Relaxed crystal structures

BaCrN2 (Cmce), relaxed in r2SCAN:
{"group": "Cmce", "cell": {"a": 5.808, "b": 11.466, "c": 7.797}, "sites": [["Ba", "8f", 0, 0.1618, 0.067], ["Cr", "8f", 0, 0.0526, 0.6374], ["N", "8e", 0.25, 0.4006, 0.25], ["N", "8f", 0, 0.1069, 0.4127]]}

BaCrN2 (P4/nmm), relaxed in r2SCAN:
{"group": "P4/nmm", "origin": 2, "cell": {"a": 3.909, "c": 7.866}, "sites": [["Ba", "2c", 0.25, 0.25, 0.8249], ["Cr", "2c", 0.25, 0.25, 0.4196], ["N", "2c", 0.25, 0.25, 0.1964], ["N", "2b", 0.75, 0.25, 0.5]]}

HfTi3N4 (Cmmm), relaxed in r2SCAN:
{"group": "Cmmm", "cell": {"a": 6.098, "b": 8.631, "c": 3.06}, "sites": [["Hf", "2a", 0, 0, 0], ["Ti", "2b", 0.5, 0, 0], ["Ti", "4f", 0.25, 0.25, 0.5], ["N", "4h", 0.2571, 0, 0.5], ["N", "4i", 0, 0.2537, 0]]}

ZrTi5N6 (C2/m), relaxed in r2SCAN:
{"group": "C2/m", "cell": {"a": 5.267, "b": 9.135, "c": 5.263, "beta": 109.42}, "sites": [["Zr", "2a", 0, 0, 0], ["Ti", "2d", 0, 0.5, 0.5], ["Ti", "4g", 0, 0.3324, 0], ["Ti", "4h", 0, 0.1703, 0.5], ["N", "4i", 0.2573, 0, 0.7444], ["N", "8j", 0.2436, 0.3292, 0.7438]]}

La2NCl (R-3m), relaxed in r2SCAN:
{"group": "R-3m", "cell": {"a": 3.772, "c": 21.442}, "sites": [["La", "6c", 0, 0, 0.2701], ["N", "3a", 0, 0, 0], ["Cl", "3b", 0, 0, 0.5]]}
